Relaxed surfaces of AsSe15Y15Mg5Bi4 (P4/mmm)

Miller indices refer to the conventional cell with roughly a = 5.9 Å, c = 29.4 Å. A slab's termination, or an adsorbate's site, needn't be the most stable one. Unless it was free, the lattice is the bulk crystal's, which may come from another functional.

A (001) slab (1 As, 4 Bi, 5 Mg, 15 Se and 15 Y atoms), relaxed in r2SCAN+rVV10 with the first 24 atoms held:
40
Lattice="5.8671 0 0 0 5.8671 0 0 0 41.8035" pbc="T T F"
Y 0 0 13.289
Se 2.934 0 13.47
Se 0 2.934 13.47
Mg 2.934 2.934 13.475
Bi 0 0 16.304
Y 2.934 0 16.432
Y 0 2.934 16.432
Se 2.934 2.934 16.387
Y 0 0 19.3
Se 2.934 0 19.336
Se 0 2.934 19.336
Mg 2.934 2.934 19.342
Bi 0 0 22.27
Y 2.934 0 22.27
Y 0 2.934 22.27
Se 2.934 2.934 22.301
Y 0 0 25.229
Se 2.934 0 25.229
Se 0 2.934 25.229
Mg 2.934 2.934 25.229
Bi 0 0 28.188
Y 2.934 0 28.188
Y 0 2.934 28.188
Se 2.934 2.934 28.156
Se 2.934 0 7.617
Se 0 2.934 7.617
Y 0 0 7.87
Mg 2.934 2.934 7.928
As 0 0 10.548
Y 2.934 0 10.553
Y 0 2.934 10.553
Se 2.934 2.934 10.672
Se 2.934 0 31.029
Se 0 2.934 31.029
Mg 2.934 2.934 31.033
Y 0 0 31.265
Se 2.934 2.934 33.681
Y 2.934 0 33.802
Y 0 2.934 33.802
Bi 0 0 34.672

A (001) slab (1 As, 4 Bi, 5 Mg, 15 Se and 15 Y atoms), relaxed in r2SCAN+rVV10 with the first 24 atoms held:
40
Lattice="5.8671 0 0 0 5.8671 0 0 0 41.7053" pbc="T T F"
Se 2.934 0 13.522
Se 0 2.934 13.522
Mg 2.934 2.934 13.517
Y 0 0 13.703
As 0 0 16.43
Y 2.934 0 16.43
Y 0 2.934 16.43
Se 2.934 2.934 16.43
Y 0 0 19.156
Se 2.934 0 19.337
Se 0 2.934 19.337
Mg 2.934 2.934 19.342
Bi 0 0 22.172
Y 2.934 0 22.299
Y 0 2.934 22.299
Se 2.934 2.934 22.254
Y 0 0 25.168
Se 2.934 0 25.203
Se 0 2.934 25.203
Mg 2.934 2.934 25.209
Bi 0 0 28.137
Y 2.934 0 28.137
Y 0 2.934 28.137
Se 2.934 2.934 28.169
Se 2.934 0 7.588
Se 0 2.934 7.588
Y 0 0 7.758
Mg 2.934 2.934 7.924
Y 2.934 0 10.542
Y 0 2.934 10.542
Bi 0 0 10.685
Se 2.934 2.934 10.688
Se 2.934 0 30.986
Se 0 2.934 30.986
Mg 2.934 2.934 30.996
Y 0 0 31.218
Se 2.934 2.934 33.64
Y 2.934 0 33.761
Y 0 2.934 33.761
Bi 0 0 34.632
